Relaxed structures from a DFT study of these cases:
- the reaction Si(nPr)(OMe)3 → C6H15O3Si* + H* (by C-H scission; Si(nPr)(OMe)3 = trimethoxy(propyl)silane) on bare Cu(111)
- the reaction Si(nPr)(OMe)3 → Si(nPr)(OMe)2* + OMe* (Si(nPr)(OMe)3 = trimethoxy(propyl)silane) on bare Cu(111)
- trimethoxy(propyl)silane adsorbed on bare Cu(111)

They can include metastable forms and reference structures, such as a clean host or a free molecule. Learned potentials proposed many of the starting structures, and made any amorphous part.

A slab (C6Cu108H16O3Si), relaxed in r2SCAN+rVV10 with the first 54 atoms held:
134
Lattice="13.0813 0 0 -6.5407 11.3288 0 0 0 30" pbc="T T F"
Cu 2.907 0 6
Cu 7.267 0 6
Cu 11.628 0 6
Cu 0.727 1.259 6
Cu 5.087 1.259 6
Cu 9.448 1.259 6
Cu -1.454 2.518 6
Cu 2.907 2.518 6
Cu 7.267 2.518 6
Cu 0.727 3.776 6
Cu 5.087 3.776 6
Cu 9.448 3.776 6
Cu -1.454 5.035 6
Cu 2.907 5.035 6
Cu 7.267 5.035 6
Cu -3.634 6.294 6
Cu 0.727 6.294 6
Cu 5.087 6.294 6
Cu -1.454 7.552 6
Cu 2.907 7.552 6
Cu 7.267 7.552 6
Cu -3.634 8.811 6
Cu 0.727 8.811 6
Cu 5.087 8.811 6
Cu -5.814 10.07 6
Cu -1.454 10.07 6
Cu 2.907 10.07 6
Cu 1.454 0 8.056
Cu 5.814 0 8.056
Cu 10.174 0 8.056
Cu -0.727 1.259 8.056
Cu 3.634 1.259 8.056
Cu 7.994 1.259 8.056
Cu 1.454 2.518 8.056
Cu 5.814 2.518 8.056
Cu 10.174 2.518 8.056
Cu -0.727 3.776 8.056
Cu 3.634 3.776 8.056
Cu 7.994 3.776 8.056
Cu -2.907 5.035 8.056
Cu 1.454 5.035 8.056
Cu 5.814 5.035 8.056
Cu -0.727 6.294 8.056
Cu 3.634 6.294 8.056
Cu 7.994 6.294 8.056
Cu -2.907 7.552 8.056
Cu 1.454 7.552 8.056
Cu 5.814 7.552 8.056
Cu -5.087 8.811 8.056
Cu -0.727 8.811 8.056
Cu 3.634 8.811 8.056
Cu -2.907 10.07 8.056
Cu 1.454 10.07 8.056
Cu 5.814 10.07 8.056
Cu 4.357 0.001 10.098
Cu 13.077 0.001 10.097
Cu 2.179 1.259 10.099
Cu 6.539 1.254 10.1
Cu 10.894 1.255 10.092
Cu -0.001 2.514 10.09
Cu 4.362 2.515 10.099
Cu 8.718 2.513 10.093
Cu -2.175 3.786 10.121
Cu 2.186 3.777 10.089
Cu 6.54 3.768 10.092
Cu -0.013 5.036 10.116
Cu 4.364 5.032 10.097
Cu 8.726 5.044 10.12
Cu -2.187 6.282 10.148
Cu 2.186 6.292 10.091
Cu 6.539 6.291 10.09
Cu -4.352 7.541 10.116
Cu 0.002 7.553 10.09
Cu 4.361 7.552 10.099
Cu -2.181 8.813 10.09
Cu 2.183 8.809 10.098
Cu 6.538 8.816 10.089
Cu -4.365 10.074 10.091
Cu 0 10.069 10.099
Cu 4.358 10.07 10.099
Cu 2.177 11.325 10.1
Cu 2.905 0.003 12.141
Cu 9.444 1.249 12.14
Cu 0.727 1.251 12.136
Cu 5.087 1.257 12.142
Cu 2.912 2.512 12.137
Cu 7.261 2.51 12.14
Cu 11.629 2.489 12.115
Cu 9.432 3.748 12.119
Cu 0.748 3.757 12.102
Cu 5.082 3.77 12.14
Cu 2.91 5.033 12.133
Cu 7.241 5.021 12.113
Cu 0.747 6.305 12.111
Cu 5.08 6.291 12.135
Cu -1.436 7.582 12.109
Cu 2.911 7.553 12.141
Cu 7.241 7.562 12.102
Cu -3.634 8.834 12.112
Cu 0.737 8.818 12.135
Cu 5.08 8.813 12.136
Cu -1.452 10.082 12.135
Cu 2.906 10.069 12.142
Cu 7.264 10.071 12.133
Cu 0.726 11.327 12.144
Cu 5.085 11.322 12.14
Cu -1.442 5.025 12.224
Cu 9.432 6.298 12.224
O -1.426 5.01 14.467
O 9.398 6.274 14.466
H -0.098 3.436 14.595
H 7.357 6.549 14.607
H -0.423 7.705 14.817
H -1.949 8.55 14.831
H 0.598 5.04 14.939
H 8.338 8.001 14.926
C -0.274 4.398 15.083
C 8.267 6.923 15.083
H 9.981 2.851 15.409
H 8.426 3.708 15.43
Si -2.507 5.728 15.494
C -1.155 8.173 15.49
H -0.108 10.066 15.484
C 9.305 3.449 16.029
H -0.449 4.231 16.149
H 8.227 6.699 16.152
C -0.5 9.344 16.205
C -1.734 7.112 16.438
O 9.959 4.626 16.516
H 0.33 9.007 16.831
H -1.216 9.862 16.846
H 8.993 2.861 16.891
H -0.949 6.717 17.094
H -2.477 7.562 17.106

A slab (C6Cu108H16O3Si), relaxed in r2SCAN+rVV10 with the first 54 atoms held:
134
Lattice="13.0813 0 0 -6.5407 11.3288 0 0 0 30" pbc="T T F"
Cu 2.907 0 6
Cu 7.267 0 6
Cu 11.628 0 6
Cu 0.727 1.259 6
Cu 5.087 1.259 6
Cu 9.448 1.259 6
Cu -1.454 2.518 6
Cu 2.907 2.518 6
Cu 7.267 2.518 6
Cu 0.727 3.776 6
Cu 5.087 3.776 6
Cu 9.448 3.776 6
Cu -1.454 5.035 6
Cu 2.907 5.035 6
Cu 7.267 5.035 6
Cu -3.634 6.294 6
Cu 0.727 6.294 6
Cu 5.087 6.294 6
Cu -1.454 7.552 6
Cu 2.907 7.552 6
Cu 7.267 7.552 6
Cu -3.634 8.811 6
Cu 0.727 8.811 6
Cu 5.087 8.811 6
Cu -5.814 10.07 6
Cu -1.454 10.07 6
Cu 2.907 10.07 6
Cu 1.454 0 8.056
Cu 5.814 0 8.056
Cu 10.174 0 8.056
Cu -0.727 1.259 8.056
Cu 3.634 1.259 8.056
Cu 7.994 1.259 8.056
Cu 1.454 2.518 8.056
Cu 5.814 2.518 8.056
Cu 10.174 2.518 8.056
Cu -0.727 3.776 8.056
Cu 3.634 3.776 8.056
Cu 7.994 3.776 8.056
Cu -2.907 5.035 8.056
Cu 1.454 5.035 8.056
Cu 5.814 5.035 8.056
Cu -0.727 6.294 8.056
Cu 3.634 6.294 8.056
Cu 7.994 6.294 8.056
Cu -2.907 7.552 8.056
Cu 1.454 7.552 8.056
Cu 5.814 7.552 8.056
Cu -5.087 8.811 8.056
Cu -0.727 8.811 8.056
Cu 3.634 8.811 8.056
Cu -2.907 10.07 8.056
Cu 1.454 10.07 8.056
Cu 5.814 10.07 8.056
Cu 0 0 10.089
Cu 8.718 0.001 10.092
Cu 2.18 1.256 10.098
Cu 6.539 1.259 10.099
Cu 10.894 1.263 10.089
Cu -0.005 2.513 10.095
Cu 4.358 2.514 10.098
Cu 8.717 2.519 10.098
Cu 2.175 3.769 10.09
Cu 6.539 3.774 10.098
Cu 10.899 3.775 10.098
Cu -0.003 5.028 10.089
Cu 4.359 5.03 10.087
Cu 8.722 5.035 10.098
Cu -2.179 6.293 10.098
Cu 2.187 6.302 10.116
Cu 6.543 6.292 10.09
Cu -4.357 7.553 10.094
Cu -0.003 7.553 10.093
Cu 4.353 7.563 10.147
Cu -2.178 8.811 10.098
Cu 2.185 8.798 10.124
Cu 6.526 8.808 10.117
Cu -4.354 10.067 10.088
Cu 0 10.073 10.094
Cu 4.364 10.059 10.118
Cu -2.179 11.327 10.099
Cu 2.912 0.001 12.137
Cu 7.26 0.002 12.138
Cu 11.63 0.031 12.103
Cu 0.73 1.264 12.132
Cu 5.086 1.256 12.138
Cu 9.444 1.265 12.137
Cu -1.456 2.523 12.14
Cu 2.905 2.509 12.141
Cu 7.266 2.514 12.138
Cu 0.723 3.77 12.13
Cu 5.087 3.763 12.136
Cu 9.447 3.773 12.137
Cu -1.461 5.029 12.138
Cu 2.908 5.004 12.107
Cu 7.274 5.023 12.133
Cu -3.63 6.29 12.137
Cu 0.698 6.281 12.104
Cu 5.102 6.26 12.106
Cu -1.462 7.549 12.141
Cu 7.283 7.537 12.122
Cu -3.632 8.809 12.135
Cu 0.703 8.816 12.123
Cu -5.789 10.083 12.102
Cu -1.458 10.07 12.14
Cu 2.888 10.093 12.119
Cu 2.893 7.539 12.229
Cu 5.099 8.823 12.22
O 5.026 8.967 14.443
O 2.924 7.468 14.488
H 0.986 6.806 14.675
H 7.166 7.135 14.736
H 6.954 9.696 14.69
H 5.176 5.609 14.774
H 5.65 10.906 14.771
H 7.513 4.668 14.942
H 2.221 5.538 14.861
C 1.968 6.576 15.094
C 5.942 9.892 15.057
Si 4.301 7.79 15.352
C 5.37 6.307 15.604
C 6.874 6.607 15.655
C 7.712 5.344 15.781
H 8.781 5.57 15.774
H 5.918 9.792 16.144
H 1.947 6.723 16.177
H 3.448 10.411 16.41
H 5.053 5.785 16.515
H 7.096 7.288 16.484
H 2.046 9.327 16.473
H 7.478 4.805 16.703
O 3.889 8.406 16.803
C 3.024 9.538 16.914
H 2.901 9.761 17.972

A slab (C6Cu108H16O3Si), relaxed in r2SCAN+rVV10 with the first 54 atoms held:
134
Lattice="13.0813 0 0 -6.5407 11.3288 0 0 0 30" pbc="T T F"
Cu 2.907 0 6
Cu 7.267 0 6
Cu 11.628 0 6
Cu 0.727 1.259 6
Cu 5.087 1.259 6
Cu 9.448 1.259 6
Cu -1.454 2.518 6
Cu 2.907 2.518 6
Cu 7.267 2.518 6
Cu 0.727 3.776 6
Cu 5.087 3.776 6
Cu 9.448 3.776 6
Cu -1.454 5.035 6
Cu 2.907 5.035 6
Cu 7.267 5.035 6
Cu -3.634 6.294 6
Cu 0.727 6.294 6
Cu 5.087 6.294 6
Cu -1.454 7.552 6
Cu 2.907 7.552 6
Cu 7.267 7.552 6
Cu -3.634 8.811 6
Cu 0.727 8.811 6
Cu 5.087 8.811 6
Cu -5.814 10.07 6
Cu -1.454 10.07 6
Cu 2.907 10.07 6
Cu 1.454 0 8.056
Cu 5.814 0 8.056
Cu 10.174 0 8.056
Cu -0.727 1.259 8.056
Cu 3.634 1.259 8.056
Cu 7.994 1.259 8.056
Cu 1.454 2.518 8.056
Cu 5.814 2.518 8.056
Cu 10.174 2.518 8.056
Cu -0.727 3.776 8.056
Cu 3.634 3.776 8.056
Cu 7.994 3.776 8.056
Cu -2.907 5.035 8.056
Cu 1.454 5.035 8.056
Cu 5.814 5.035 8.056
Cu -0.727 6.294 8.056
Cu 3.634 6.294 8.056
Cu 7.994 6.294 8.056
Cu -2.907 7.552 8.056
Cu 1.454 7.552 8.056
Cu 5.814 7.552 8.056
Cu -5.087 8.811 8.056
Cu -0.727 8.811 8.056
Cu 3.634 8.811 8.056
Cu -2.907 10.07 8.056
Cu 1.454 10.07 8.056
Cu 5.814 10.07 8.056
Cu 13.078 0.002 10.097
Cu 2.181 1.259 10.099
Cu 6.537 1.252 10.095
Cu 10.899 1.257 10.093
Cu 0.002 2.514 10.093
Cu 4.361 2.515 10.099
Cu 8.718 2.513 10.088
Cu -2.173 3.783 10.116
Cu 2.184 3.776 10.093
Cu 6.54 3.772 10.092
Cu -0.011 5.034 10.115
Cu 4.363 5.033 10.096
Cu 8.725 5.048 10.121
Cu -2.188 6.281 10.149
Cu 2.186 6.291 10.091
Cu 6.537 6.293 10.092
Cu -4.353 7.542 10.118
Cu 0 7.551 10.089
Cu 4.361 7.552 10.097
Cu -2.181 8.811 10.09
Cu 2.18 8.808 10.098
Cu 6.539 8.815 10.09
Cu -4.365 10.073 10.091
Cu -0.002 10.067 10.097
Cu 4.358 10.07 10.098
Cu -2.183 11.326 10.098
Cu 2.177 11.323 10.096
Cu 2.905 0.004 12.139
Cu 9.445 1.245 12.124
Cu 0.729 1.252 12.138
Cu 5.084 1.256 12.136
Cu 2.911 2.514 12.139
Cu 7.257 2.507 12.12
Cu 11.635 2.494 12.122
Cu 0.744 3.76 12.118
Cu 5.081 3.772 12.137
Cu 9.437 3.755 12.104
Cu 2.91 5.032 12.132
Cu 7.245 5.028 12.12
Cu 0.743 6.302 12.106
Cu 5.08 6.291 12.138
Cu -1.439 7.578 12.114
Cu 2.911 7.552 12.136
Cu 7.241 7.56 12.109
Cu -3.632 8.835 12.11
Cu 0.732 8.815 12.136
Cu 5.081 8.812 12.136
Cu -1.452 10.076 12.139
Cu 2.905 10.067 12.138
Cu 7.264 10.072 12.129
Cu 0.725 11.324 12.135
Cu 5.086 11.322 12.138
Cu -1.442 5.018 12.225
Cu 9.435 6.302 12.24
H 9.457 3.109 14.368
O -3.63 6.441 14.53
O -1.385 5.05 14.638
H 0.638 5.377 14.624
H 7.232 1.867 14.771
H 7.36 4.372 14.784
H 7.467 6.982 14.812
H -4.439 8.317 14.768
H -0.334 6.843 14.89
C -0.245 5.779 15.125
C 8.465 7.301 15.126
C 9.307 3.627 15.33
Si -2.862 5.23 15.346
C 7.805 3.782 15.598
C 7.089 2.443 15.692
H 6.014 2.569 15.836
H 9.764 2.96 16.074
H -0.143 5.65 16.204
H 8.547 7.273 16.213
H 7.482 1.843 16.517
H 7.639 4.36 16.515
O -2.698 5.8 16.869
H -1.498 4.37 17.808
C -2.384 4.987 17.99
H 9.861 4.33 18.244
H -2.184 5.644 18.836

A slab (C6Cu108H16O3Si), relaxed in r2SCAN+rVV10 with the first 54 atoms held:
134
Lattice="13.0813 0 0 -6.5407 11.3288 0 0 0 30" pbc="T T F"
Cu 2.907 0 6
Cu 7.267 0 6
Cu 11.628 0 6
Cu 0.727 1.259 6
Cu 5.087 1.259 6
Cu 9.448 1.259 6
Cu -1.454 2.518 6
Cu 2.907 2.518 6
Cu 7.267 2.518 6
Cu 0.727 3.776 6
Cu 5.087 3.776 6
Cu 9.448 3.776 6
Cu -1.454 5.035 6
Cu 2.907 5.035 6
Cu 7.267 5.035 6
Cu -3.634 6.294 6
Cu 0.727 6.294 6
Cu 5.087 6.294 6
Cu -1.454 7.552 6
Cu 2.907 7.552 6
Cu 7.267 7.552 6
Cu -3.634 8.811 6
Cu 0.727 8.811 6
Cu 5.087 8.811 6
Cu -5.814 10.07 6
Cu -1.454 10.07 6
Cu 2.907 10.07 6
Cu 1.454 0 8.056
Cu 5.814 0 8.056
Cu 10.174 0 8.056
Cu -0.727 1.259 8.056
Cu 3.634 1.259 8.056
Cu 7.994 1.259 8.056
Cu 1.454 2.518 8.056
Cu 5.814 2.518 8.056
Cu 10.174 2.518 8.056
Cu -0.727 3.776 8.056
Cu 3.634 3.776 8.056
Cu 7.994 3.776 8.056
Cu -2.907 5.035 8.056
Cu 1.454 5.035 8.056
Cu 5.814 5.035 8.056
Cu -0.727 6.294 8.056
Cu 3.634 6.294 8.056
Cu 7.994 6.294 8.056
Cu -2.907 7.552 8.056
Cu 1.454 7.552 8.056
Cu 5.814 7.552 8.056
Cu -5.087 8.811 8.056
Cu -0.727 8.811 8.056
Cu 3.634 8.811 8.056
Cu -2.907 10.07 8.056
Cu 1.454 10.07 8.056
Cu 5.814 10.07 8.056
Cu 8.719 0 10.101
Cu 2.182 1.257 10.097
Cu 6.54 1.258 10.1
Cu 10.902 1.255 10.106
Cu 0 2.516 10.097
Cu 4.362 2.516 10.098
Cu 8.72 2.517 10.102
Cu -2.181 3.777 10.096
Cu 2.181 3.774 10.098
Cu 6.54 3.777 10.1
Cu -0.002 5.034 10.098
Cu 4.359 5.034 10.099
Cu 8.72 5.035 10.098
Cu -2.181 6.293 10.1
Cu 2.177 6.288 10.096
Cu 6.539 6.293 10.099
Cu -0.002 7.55 10.099
Cu -4.36 7.551 10.1
Cu 4.359 7.55 10.097
Cu -2.181 8.809 10.1
Cu 2.178 8.809 10.097
Cu 6.542 8.809 10.097
Cu -4.359 10.068 10.099
Cu -0.002 10.067 10.097
Cu 4.36 10.069 10.105
Cu -2.18 11.326 10.098
Cu 6.539 11.326 10.106
Cu 0.733 1.258 12.127
Cu 5.083 1.255 12.135
Cu 9.447 1.257 12.139
Cu -1.455 2.523 12.126
Cu 2.908 2.516 12.134
Cu 7.261 2.517 12.135
Cu 0.727 3.779 12.13
Cu 5.084 3.775 12.135
Cu 9.448 3.779 12.133
Cu -1.455 5.034 12.139
Cu 2.905 5.031 12.138
Cu 7.266 5.035 12.134
Cu 0.724 6.291 12.137
Cu 5.086 6.289 12.137
Cu 9.447 6.292 12.138
Cu -1.455 7.549 12.138
Cu 2.903 7.542 12.124
Cu 7.269 7.548 12.138
Cu -3.634 8.808 12.137
Cu 0.723 8.806 12.135
Cu 5.092 8.8 12.126
Cu -5.811 10.063 12.136
Cu -1.455 10.066 12.138
Cu 2.9 10.064 12.129
Cu -3.632 11.325 12.135
Cu 0.721 11.323 12.131
Cu 5.089 11.325 12.157
H 9.36 1.416 14.532
H 0.724 1.121 14.617
H 3.021 9.749 14.56
H 7.079 2.445 14.668
H 4.652 9.059 14.727
H -0.614 2.269 14.838
C 3.698 9.217 15.248
O 12.063 0.277 15.294
C -0.126 1.381 15.26
H 8.293 3.491 15.417
H 8.267 0.422 15.474
C 8.796 1.381 15.482
C 7.791 2.522 15.501
H 3.254 8.247 15.478
H 0.256 1.625 16.257
H 7.213 2.519 16.428
O 3.881 9.932 16.45
Si 11.062 0.095 16.594
C 9.779 1.427 16.656
H 10.281 2.402 16.684
H -5.889 10.62 17.504
H 9.234 1.345 17.603
O 11.905 0.174 17.985
C 6.419 10.594 18.279
H 6.04 9.573 18.362
H -6.219 10.89 19.228

A slab (C6Cu108H16O3Si), relaxed in r2SCAN+rVV10 with the first 54 atoms held:
134
Lattice="13.0813 0 0 -6.5407 11.3288 0 0 0 30" pbc="T T F"
Cu 2.907 0 6
Cu 7.267 0 6
Cu 11.628 0 6
Cu 0.727 1.259 6
Cu 5.087 1.259 6
Cu 9.448 1.259 6
Cu -1.454 2.518 6
Cu 2.907 2.518 6
Cu 7.267 2.518 6
Cu 0.727 3.776 6
Cu 5.087 3.776 6
Cu 9.448 3.776 6
Cu -1.454 5.035 6
Cu 2.907 5.035 6
Cu 7.267 5.035 6
Cu -3.634 6.294 6
Cu 0.727 6.294 6
Cu 5.087 6.294 6
Cu -1.454 7.552 6
Cu 2.907 7.552 6
Cu 7.267 7.552 6
Cu -3.634 8.811 6
Cu 0.727 8.811 6
Cu 5.087 8.811 6
Cu -5.814 10.07 6
Cu -1.454 10.07 6
Cu 2.907 10.07 6
Cu 1.454 0 8.056
Cu 5.814 0 8.056
Cu 10.174 0 8.056
Cu -0.727 1.259 8.056
Cu 3.634 1.259 8.056
Cu 7.994 1.259 8.056
Cu 1.454 2.518 8.056
Cu 5.814 2.518 8.056
Cu 10.174 2.518 8.056
Cu -0.727 3.776 8.056
Cu 3.634 3.776 8.056
Cu 7.994 3.776 8.056
Cu -2.907 5.035 8.056
Cu 1.454 5.035 8.056
Cu 5.814 5.035 8.056
Cu -0.727 6.294 8.056
Cu 3.634 6.294 8.056
Cu 7.994 6.294 8.056
Cu -2.907 7.552 8.056
Cu 1.454 7.552 8.056
Cu 5.814 7.552 8.056
Cu -5.087 8.811 8.056
Cu -0.727 8.811 8.056
Cu 3.634 8.811 8.056
Cu -2.907 10.07 8.056
Cu 1.454 10.07 8.056
Cu 5.814 10.07 8.056
Cu 4.36 -0.001 10.098
Cu 2.181 1.256 10.089
Cu 6.542 1.256 10.099
Cu 10.898 1.254 10.09
Cu 0.006 2.527 10.119
Cu 4.367 2.518 10.089
Cu 8.72 2.511 10.091
Cu -2.175 3.787 10.119
Cu 2.168 3.779 10.116
Cu 6.544 3.773 10.097
Cu -0.006 5.025 10.148
Cu 4.366 5.033 10.091
Cu 8.718 5.034 10.09
Cu -2.172 6.284 10.116
Cu 2.182 6.295 10.091
Cu 6.54 6.293 10.099
Cu -4.363 7.558 10.089
Cu 0 7.554 10.091
Cu 4.361 7.55 10.1
Cu -2.185 8.815 10.091
Cu 2.179 8.809 10.101
Cu 6.537 8.811 10.099
Cu -4.365 10.071 10.096
Cu -0.002 10.069 10.1
Cu 4.356 10.065 10.098
Cu 2.177 11.323 10.098
Cu 6.534 11.325 10.091
Cu 0.73 1.23 12.111
Cu 5.093 1.254 12.136
Cu 9.437 1.25 12.131
Cu 2.93 2.499 12.101
Cu 7.263 2.512 12.141
Cu 11.611 2.49 12.109
Cu 5.09 3.775 12.132
Cu 9.422 3.767 12.114
Cu 2.926 5.05 12.112
Cu 7.261 5.033 12.136
Cu 0.745 6.324 12.116
Cu 5.091 6.294 12.141
Cu 9.421 6.305 12.101
Cu -1.45 7.577 12.111
Cu 2.914 7.558 12.142
Cu 7.26 7.555 12.136
Cu -3.637 8.813 12.131
Cu 0.728 8.82 12.143
Cu 5.085 8.81 12.142
Cu -1.455 10.074 12.141
Cu 2.905 10.069 12.143
Cu 7.265 10.063 12.14
Cu -3.632 11.322 12.135
Cu 0.726 11.326 12.141
Cu 5.083 11.316 12.132
Cu 0.738 3.764 12.222
Cu -1.469 5.039 12.222
O 0.776 3.787 14.459
O -1.461 5.091 14.459
H 2.801 3.408 14.567
H -2.787 6.667 14.559
H 12.061 1.552 14.823
H 10.553 2.429 14.828
H 1.754 2.023 14.966
H 9.606 5.078 14.978
C 1.885 3.101 15.078
C -2.6 5.724 15.078
H 1.799 6.329 15.406
H 0.264 7.22 15.383
H 10.19 0.076 15.496
C 11.282 1.945 15.492
Si -0.39 4.357 15.486
C 0.928 6.612 16.006
H 1.961 3.367 16.135
H -2.4 5.932 16.133
C 10.611 0.786 16.212
C -1.187 2.991 16.435
O 0.249 5.452 16.501
H 11.325 0.249 16.841
H 9.799 1.141 16.853
H 1.255 7.198 16.863
H -0.449 2.523 17.097
H -1.957 3.403 17.098

A slab (C6Cu108H16O3Si), relaxed in r2SCAN+rVV10 with the first 54 atoms held:
134
Lattice="13.0813 0 0 -6.5407 11.3288 0 0 0 30" pbc="T T F"
Cu 2.907 0 6
Cu 7.267 0 6
Cu 11.628 0 6
Cu 0.727 1.259 6
Cu 5.087 1.259 6
Cu 9.448 1.259 6
Cu -1.454 2.518 6
Cu 2.907 2.518 6
Cu 7.267 2.518 6
Cu 0.727 3.776 6
Cu 5.087 3.776 6
Cu 9.448 3.776 6
Cu -1.454 5.035 6
Cu 2.907 5.035 6
Cu 7.267 5.035 6
Cu -3.634 6.294 6
Cu 0.727 6.294 6
Cu 5.087 6.294 6
Cu -1.454 7.552 6
Cu 2.907 7.552 6
Cu 7.267 7.552 6
Cu -3.634 8.811 6
Cu 0.727 8.811 6
Cu 5.087 8.811 6
Cu -5.814 10.07 6
Cu -1.454 10.07 6
Cu 2.907 10.07 6
Cu 1.454 0 8.056
Cu 5.814 0 8.056
Cu 10.174 0 8.056
Cu -0.727 1.259 8.056
Cu 3.634 1.259 8.056
Cu 7.994 1.259 8.056
Cu 1.454 2.518 8.056
Cu 5.814 2.518 8.056
Cu 10.174 2.518 8.056
Cu -0.727 3.776 8.056
Cu 3.634 3.776 8.056
Cu 7.994 3.776 8.056
Cu -2.907 5.035 8.056
Cu 1.454 5.035 8.056
Cu 5.814 5.035 8.056
Cu -0.727 6.294 8.056
Cu 3.634 6.294 8.056
Cu 7.994 6.294 8.056
Cu -2.907 7.552 8.056
Cu 1.454 7.552 8.056
Cu 5.814 7.552 8.056
Cu -5.087 8.811 8.056
Cu -0.727 8.811 8.056
Cu 3.634 8.811 8.056
Cu -2.907 10.07 8.056
Cu 1.454 10.07 8.056
Cu 5.814 10.07 8.056
Cu 4.363 0 10.087
Cu 8.721 0 10.098
Cu 2.178 1.261 10.091
Cu 6.543 1.257 10.098
Cu 10.899 1.265 10.089
Cu -0.004 2.52 10.094
Cu 4.361 2.516 10.099
Cu 8.719 2.518 10.099
Cu 2.177 3.776 10.099
Cu 6.539 3.773 10.099
Cu 10.898 3.777 10.098
Cu -0.002 5.035 10.098
Cu 4.359 5.03 10.099
Cu 8.716 5.032 10.094
Cu -2.182 6.29 10.092
Cu 2.18 6.291 10.098
Cu 6.539 6.29 10.093
Cu 4.358 7.543 10.089
Cu -4.355 7.562 10.123
Cu 0.005 7.553 10.089
Cu -2.193 8.812 10.116
Cu 2.183 8.808 10.096
Cu 6.546 8.818 10.119
Cu -4.368 10.057 10.146
Cu 0.006 10.068 10.09
Cu 4.358 10.069 10.089
Cu -6.533 11.317 10.117
Cu 2.925 0.027 12.105
Cu 7.271 0.001 12.14
Cu 11.601 0.013 12.103
Cu 0.728 1.278 12.121
Cu 5.095 1.264 12.137
Cu 9.441 1.262 12.136
Cu 2.911 2.528 12.134
Cu 7.266 2.517 12.14
Cu 11.626 2.518 12.136
Cu 0.724 3.78 12.137
Cu 5.088 3.776 12.139
Cu 9.446 3.77 12.14
Cu -1.452 5.028 12.138
Cu 2.906 5.035 12.138
Cu 7.265 5.026 12.139
Cu 0.731 6.289 12.136
Cu 5.08 6.287 12.138
Cu 9.451 6.269 12.121
Cu -1.433 7.533 12.104
Cu 2.9 7.547 12.139
Cu 7.252 7.524 12.12
Cu 0.729 8.809 12.131
Cu 5.056 8.797 12.105
Cu -1.432 10.083 12.108
Cu 2.898 10.068 12.132
Cu -3.62 8.802 12.227
Cu 7.248 10.072 12.22
O 7.17 9.962 14.448
O -3.591 8.83 14.488
H -2.105 7.422 14.679
H 5.617 11.317 14.693
H 3.512 0.356 14.777
H 1.221 1.387 14.751
H 5.167 9.597 14.782
H 3.24 2.851 14.912
H -1.555 9.105 14.858
C -2.357 8.4 15.095
C 5.922 10.334 15.063
Si -4.531 9.884 15.355
C 2.809 0.199 15.609
C 1.837 1.387 15.662
C 2.562 2.72 15.763
H 1.862 3.558 15.756
H -2.475 8.317 16.178
H 6.025 10.366 16.15
H 8.248 7.168 16.434
H 6.632 7.898 16.431
H 3.421 0.167 16.518
H 1.144 1.271 16.502
H 3.161 2.777 16.675
O -4.876 9.222 16.804
C 7.616 7.925 16.907
H 7.507 7.692 17.965
